Relaxed structures: In(101) on Ti-ended CaTiO3(010) (orthorhombic perovskite structure)

The metal film is strained to fit the substrate, and the learned potential PET-MAD placed it. DFT then relaxed the substrate's upper half and the film's two nearest planes, with the rest of the film rigid.

The strained film alone (24 In atoms), relaxed in r2SCAN+rVV10:
24
Lattice="0 5.4347 0 -10.701 0 0 0 0 35.4351" pbc="T T F"
In -4.567 1.633 21.769
In -0.963 1.621 21.808
In -9.863 4.336 21.786
In -2.78 4.359 21.778
In -8.101 1.627 21.869
In -6.333 4.338 21.852
In -9.883 2.514 24.447
In -2.759 2.515 24.428
In -4.518 5.233 24.436
In -0.962 5.209 24.433
In -6.297 2.492 24.451
In -8.096 5.215 24.455
In -9.906 0.659 27.034
In -6.339 0.659 27.034
In -2.772 0.659 27.034
In -8.122 3.376 27.034
In -4.555 3.376 27.034
In -0.988 3.376 27.034
In -8.296 1.476 29.733
In -4.729 1.476 29.733
In -1.162 1.476 29.733
In -10.079 4.194 29.733
In -6.512 4.194 29.733
In -2.945 4.194 29.733

The substrate's slab alone (16 Ca, 48 O and 16 Ti atoms), relaxed in r2SCAN+rVV10:
80
Lattice="0 5.4347 0 -10.701 0 0 0 0 35.4351" pbc="T T F"
O -7.679 2.584 5.5
O -2.329 2.584 5.5
O -5.696 5.302 5.5
O -0.345 5.302 5.5
Ca -7.94 0.269 5.69
Ca -2.589 0.269 5.69
Ca -5.434 2.986 5.691
Ca -0.084 2.986 5.691
O -9.622 1.613 7.121
O -4.272 1.613 7.121
O -9.102 4.331 7.121
O -3.751 4.331 7.121
Ti -10.699 0.054 7.351
Ti -5.349 0.054 7.351
Ti -8.026 2.772 7.351
Ti -2.675 2.772 7.351
O -6.944 1.084 7.67
O -1.594 1.084 7.67
O -6.43 3.801 7.67
O -1.079 3.801 7.67
O -10.303 0.097 9.313
O -4.952 0.097 9.313
Ca -5.385 2.488 9.345
Ca -0.034 2.488 9.345
O -8.423 2.814 9.313
O -3.073 2.814 9.313
Ca -7.991 5.206 9.345
Ca -2.64 5.206 9.345
O -6.907 1.139 10.911
O -1.557 1.139 10.911
O -6.469 3.857 10.911
O -1.118 3.857 10.911
Ti -8.031 2.702 11.201
Ti -2.68 2.702 11.201
Ti -10.696 5.419 11.201
Ti -5.346 5.419 11.201
O -9.584 1.579 11.523
O -4.233 1.579 11.523
O -9.143 4.296 11.523
O -3.793 4.296 11.523
Ca -8.082 0.235 13.14
Ca -2.731 0.235 13.14
O -7.6 2.604 13.118
O -2.25 2.604 13.118
Ca -10.646 2.952 13.139
Ca -5.296 2.952 13.139
O -5.778 5.322 13.117
O -0.427 5.322 13.117
O -9.571 1.532 14.683
O -4.221 1.532 14.683
O -9.158 4.25 14.683
O -3.808 4.25 14.683
Ti -5.372 0.068 14.99
Ti -0.021 0.068 14.99
Ti -8.007 2.785 14.989
Ti -2.657 2.785 14.989
O -6.904 1.116 15.342
O -1.553 1.116 15.342
O -6.475 3.833 15.343
O -1.125 3.833 15.343
O -10.269 0.071 16.919
O -4.919 0.071 16.919
O -8.46 2.788 16.919
O -3.11 2.788 16.919
Ca -5.443 2.539 17.064
Ca -0.092 2.539 17.064
Ca -7.937 5.256 17.064
Ca -2.586 5.256 17.064
O -6.818 1.285 18.558
O -1.468 1.285 18.558
O -6.561 4.002 18.558
O -1.211 4.002 18.558
Ti -8.127 2.628 18.724
Ti -2.776 2.628 18.724
Ti -10.604 5.346 18.724
Ti -5.253 5.346 18.724
O -9.535 1.545 19.089
O -4.184 1.545 19.089
O -9.195 4.262 19.088
O -3.845 4.262 19.088

The strained film alone (24 In atoms), relaxed in r2SCAN+rVV10:
24
Lattice="0 5.4347 0 -10.701 0 0 0 0 35.4351" pbc="T T F"
In -8.033 1.772 21.567
In -4.466 1.772 21.567
In -0.899 1.772 21.567
In -9.817 4.489 21.567
In -6.25 4.489 21.567
In -2.683 4.489 21.567
In -9.84 2.588 24.183
In -6.273 2.588 24.183
In -2.706 2.588 24.183
In -8.056 5.305 24.183
In -4.489 5.305 24.183
In -0.923 5.305 24.183
In -10.032 0.76 26.769
In -6.465 0.76 26.769
In -2.898 0.76 26.769
In -8.249 3.477 26.769
In -4.682 3.477 26.769
In -1.115 3.477 26.769
In -8.422 1.578 29.469
In -4.855 1.578 29.469
In -1.288 1.578 29.469
In -10.205 4.295 29.469
In -6.638 4.295 29.469
In -3.072 4.295 29.469
